Relaxed structures: BeZn3Se4

In BeZn3Se4, every Be atom was replaced by Mg or Cd. Each began in the structure of BeZn3Se4, and the atoms and the lattice relaxed within its symmetry.

BeZn3Se4 (P-43m), relaxed in PBEsol+D3 (GPAW):
{"group": "P-43m", "cell": {"a": 5.461}, "sites": [["Be", "1a", 0, 0, 0], ["Se", "4e", 0.2367, 0.2367, 0.2367], ["Zn", "3c", 0, 0.5, 0.5]]}

BeZn3Se4 (P-43m), relaxed in r2SCAN-L (VASP):
{"group": "P-43m", "cell": {"a": 5.557}, "sites": [["Be", "1a", 0, 0, 0], ["Se", "4e", 0.2362, 0.2362, 0.2362], ["Zn", "3c", 0, 0.5, 0.5]]}

MgZn3Se4 (P-43m), relaxed in PBEsol+D3 (GPAW):
{"group": "P-43m", "cell": {"a": 5.654}, "sites": [["Mg", "1a", 0, 0, 0], ["Se", "4e", 0.2568, 0.2568, 0.2568], ["Zn", "3c", 0, 0.5, 0.5]]}

MgZn3Se4 (P-43m), relaxed in r2SCAN-L (VASP):
{"group": "P-43m", "cell": {"a": 5.741}, "sites": [["Mg", "1a", 0, 0, 0], ["Se", "4e", 0.2552, 0.2552, 0.2552], ["Zn", "3c", 0, 0.5, 0.5]]}

CdZn3Se4 (P-43m), relaxed in r2SCAN-L (VASP):
{"group": "P-43m", "cell": {"a": 5.799}, "sites": [["Cd", "1a", 0, 0, 0], ["Se", "4e", 0.2619, 0.2619, 0.2619], ["Zn", "3c", 0, 0.5, 0.5]]}
